Relaxed surfaces of ZrIr (Cmcm)

Miller indices refer to the conventional cell with roughly a = 3.5 Å, b = 19.7 Å, c = 4.3 Å. A slab's termination, or an adsorbate's site, needn't be the most stable one. Unless it was free, the lattice is the bulk crystal's, which may come from another functional.

A (010) slab (4 Ir and 4 Zr atoms), relaxed in RPBE with the first 4 atoms held:
8
Lattice="3.4429 0 0 0 4.3965 0 0 0 22.8151" pbc="T T F"
Ir 0 3.297 6.407
Zr 1.721 1.099 6.896
Zr 0 3.297 8.97
Ir 1.721 1.099 9.511
Zr 0 1.099 11.669
Ir 1.721 3.297 11.75
Ir 1.721 1.099 13.83
Zr 0 3.297 14.159

A (010) slab with H added as an adsorbate (1 H, 16 Ir and 16 Zr atoms), relaxed in RPBE with the first 16 atoms held:
33
Lattice="6.8859 4.3965 0 -6.8859 4.3965 0 0 0 22.8151" pbc="T T F"
Ir -3.443 3.297 6.407
Ir 0 3.297 6.407
Ir 3.443 3.297 6.407
Ir 0 7.694 6.407
Zr -1.721 1.099 6.896
Zr 1.721 1.099 6.896
Zr -1.721 5.496 6.896
Zr 1.721 5.496 6.896
Zr -3.443 3.297 8.97
Zr 0 3.297 8.97
Zr 3.443 3.297 8.97
Zr 0 7.694 8.97
Ir -1.721 1.099 9.511
Ir 1.721 1.099 9.511
Ir -1.721 5.496 9.511
Ir 1.721 5.496 9.511
Zr -0.003 1.085 11.671
Ir -1.703 3.293 11.736
Ir 5.146 3.293 11.736
Zr -3.44 5.482 11.671
Zr 0.001 5.506 11.67
Zr 3.442 5.506 11.67
Ir -5.164 3.316 11.793
Ir 1.721 3.28 11.79
Ir -1.722 5.481 13.824
Ir 5.165 5.481 13.824
Ir -5.164 5.392 13.891
Ir 1.721 5.478 13.85
Zr -0.027 3.308 14.146
Zr 3.47 3.308 14.146
Zr -3.438 3.27 14.191
Zr -0.005 7.666 14.191
H 1.721 2.087 15.205

A (010) slab with H added as an adsorbate (1 H, 16 Ir and 16 Zr atoms), relaxed in RPBE with the first 16 atoms held:
33
Lattice="6.8859 4.3965 0 -6.8859 4.3965 0 0 0 22.8151" pbc="T T F"
Ir -3.443 3.297 6.407
Ir 0 3.297 6.407
Ir 3.443 3.297 6.407
Ir 0 7.694 6.407
Zr -1.721 1.099 6.896
Zr 1.721 1.099 6.896
Zr -1.721 5.496 6.896
Zr 1.721 5.496 6.896
Zr -3.443 3.297 8.97
Zr 0 3.297 8.97
Zr 3.443 3.297 8.97
Zr 0 7.694 8.97
Ir -1.721 1.099 9.511
Ir 1.721 1.099 9.511
Ir -1.721 5.496 9.511
Ir 1.721 5.496 9.511
Zr -0.017 1.099 11.659
Ir -1.721 3.297 11.747
Ir 5.164 3.297 11.747
Zr -3.426 5.496 11.659
Zr 0.008 5.496 11.678
Zr 3.435 5.496 11.678
Ir -5.164 3.337 11.794
Ir 1.721 3.258 11.794
Ir -1.705 5.496 13.831
Ir 5.148 5.496 13.831
Ir 1.721 1.099 13.942
Ir 1.721 5.496 13.853
Zr -3.429 3.297 14.17
Zr -0.014 3.298 14.17
Zr 3.457 3.298 14.17
Zr -0.014 7.694 14.17
H 1.721 1.099 15.585
